Relaxed crystal structures

CaMgPt (Pnma), relaxed in r2SCAN:
{"group": "Pnma", "cell": {"a": 7.278, "b": 4.261, "c": 8.37}, "sites": [["Ca", "4c", 0.0303, 0.25, 0.675], ["Mg", "4c", 0.1393, 0.25, 0.0629], ["Pt", "4c", 0.7709, 0.25, 0.1238]]}

Mg2Rh3Pt (P4/mmm), relaxed in r2SCAN:
{"group": "P4/mmm", "cell": {"a": 2.814, "c": 11.167}, "sites": [["Pt", "1a", 0, 0, 0], ["Mg", "2h", 0.5, 0.5, 0.1704], ["Rh", "2g", 0, 0, 0.3416], ["Rh", "1d", 0.5, 0.5, 0.5]]}

Mg2RuPt (Fm-3m), relaxed in r2SCAN:
{"group": "Fm-3m", "cell": {"a": 6.222}, "sites": [["Mg", "8c", 0.25, 0.25, 0.25], ["Ru", "4a", 0, 0, 0], ["Pt", "4b", 0.5, 0.5, 0.5]]}

Mg2Zr6Pt (P-62m), relaxed in r2SCAN:
{"group": "P-62m", "cell": {"a": 8.295, "c": 3.321}, "sites": [["Zr", "3f", 0.2633, 0, 0], ["Zr", "3g", 0.6108, 0, 0.5], ["Mg", "2c", "1/3", "2/3", 0], ["Pt", "1b", 0, 0, 0.5]]}

Mg2Zr6Pt (I4/mmm), relaxed in r2SCAN:
{"group": "I4/mmm", "cell": {"a": 3.338, "c": 35.659}, "sites": [["Pt", "2a", 0, 0, 0], ["Zr", "4e", 0, 0, 0.4533], ["Zr", "4e", 0, 0, 0.1037], ["Mg", "4e", 0, 0, 0.3376], ["Zr", "4e", 0, 0, 0.2212]]}

Mg2Zr6Pt (I4/mmm), relaxed in PBE:
{"group": "I4/mmm", "cell": {"a": 3.326, "c": 36.026}, "sites": [["Pt", "2a", 0, 0, 0], ["Zr", "4e", 0, 0, 0.4532], ["Zr", "4e", 0, 0, 0.1036], ["Mg", "4e", 0, 0, 0.3375], ["Zr", "4e", 0, 0, 0.2214]]}

Mg2Zr5Pt (I4/mcm), relaxed in r2SCAN:
{"group": "I4/mcm", "cell": {"a": 11.5, "c": 5.361}, "sites": [["Pt", "4a", 0, 0, 0.25], ["Zr", "4b", 0, 0.5, 0.25], ["Mg", "8h", 0.168, 0.668, 0], ["Zr", "16k", 0.0733, 0.208, 0]]}

Mg2Zr7Pt (P4mm), relaxed in r2SCAN:
{"group": "P4mm", "cell": {"a": 3.267, "c": 20.549}, "sites": [["Pt", "1a", 0, 0, 0], ["Zr", "1b", 0.5, 0.5, 0.0774], ["Zr", "1a", 0, 0, 0.1818], ["Zr", "1b", 0.5, 0.5, 0.2898], ["Zr", "1a", 0, 0, 0.3973], ["Zr", "1b", 0.5, 0.5, 0.5049], ["Zr", "1a", 0, 0, 0.6123], ["Zr", "1b", 0.5, 0.5, 0.719], ["Mg", "1a", 0, 0, 0.8269], ["Mg", "1b", 0.5, 0.5, 0.9249]]}

Mg2Zr7Pt (P4/mmm), relaxed in r2SCAN:
{"group": "P4/mmm", "cell": {"a": 3.153, "c": 22.359}, "sites": [["Pt", "1a", 0, 0, 0], ["Zr", "2h", 0.5, 0.5, 0.0819], ["Mg", "2g", 0, 0, 0.1876], ["Zr", "2h", 0.5, 0.5, 0.2959], ["Zr", "2g", 0, 0, 0.3967], ["Zr", "1d", 0.5, 0.5, 0.5]]}

Mg2Zr7Pt (P4/mmm), relaxed in r2SCAN:
{"group": "P4/mmm", "cell": {"a": 3.299, "c": 20.233}, "sites": [["Pt", "1a", 0, 0, 0], ["Zr", "2h", 0.5, 0.5, 0.0829], ["Zr", "2g", 0, 0, 0.1862], ["Zr", "2h", 0.5, 0.5, 0.29], ["Mg", "2g", 0, 0, 0.3981], ["Zr", "1d", 0.5, 0.5, 0.5]]}

Mg2Zr7Pt (P4/mmm), relaxed in r2SCAN:
{"group": "P4/mmm", "cell": {"a": 3.247, "c": 21.22}, "sites": [["Pt", "1a", 0, 0, 0], ["Zr", "2h", 0.5, 0.5, 0.082], ["Zr", "2g", 0, 0, 0.1824], ["Mg", "2h", 0.5, 0.5, 0.2903], ["Zr", "2g", 0, 0, 0.3973], ["Zr", "1d", 0.5, 0.5, 0.5]]}

Mg2Zr7Pt (P4mm), relaxed in r2SCAN:
{"group": "P4mm", "cell": {"a": 3.252, "c": 20.863}, "sites": [["Pt", "1a", 0, 0, 0], ["Zr", "1b", 0.5, 0.5, 0.0763], ["Zr", "1a", 0, 0, 0.1785], ["Mg", "1b", 0.5, 0.5, 0.2874], ["Zr", "1a", 0, 0, 0.3956], ["Zr", "1b", 0.5, 0.5, 0.5003], ["Zr", "1a", 0, 0, 0.6068], ["Zr", "1b", 0.5, 0.5, 0.713], ["Zr", "1a", 0, 0, 0.8173], ["Mg", "1b", 0.5, 0.5, 0.9243]]}

Mg2Zr7Pt (P4/mmm), relaxed in r2SCAN:
{"group": "P4/mmm", "cell": {"a": 3.225, "c": 42.724}, "sites": [["Zr", "1a", 0, 0, 0], ["Pt", "2h", 0.5, 0.5, 0.0442], ["Zr", "2g", 0, 0, 0.0832], ["Zr", "2h", 0.5, 0.5, 0.1341], ["Mg", "2g", 0, 0, 0.1876], ["Mg", "2h", 0.5, 0.5, 0.2369], ["Zr", "2g", 0, 0, 0.2899], ["Zr", "2h", 0.5, 0.5, 0.3419], ["Zr", "2g", 0, 0, 0.3944], ["Zr", "2h", 0.5, 0.5, 0.4473], ["Zr", "1b", 0, 0, 0.5]]}
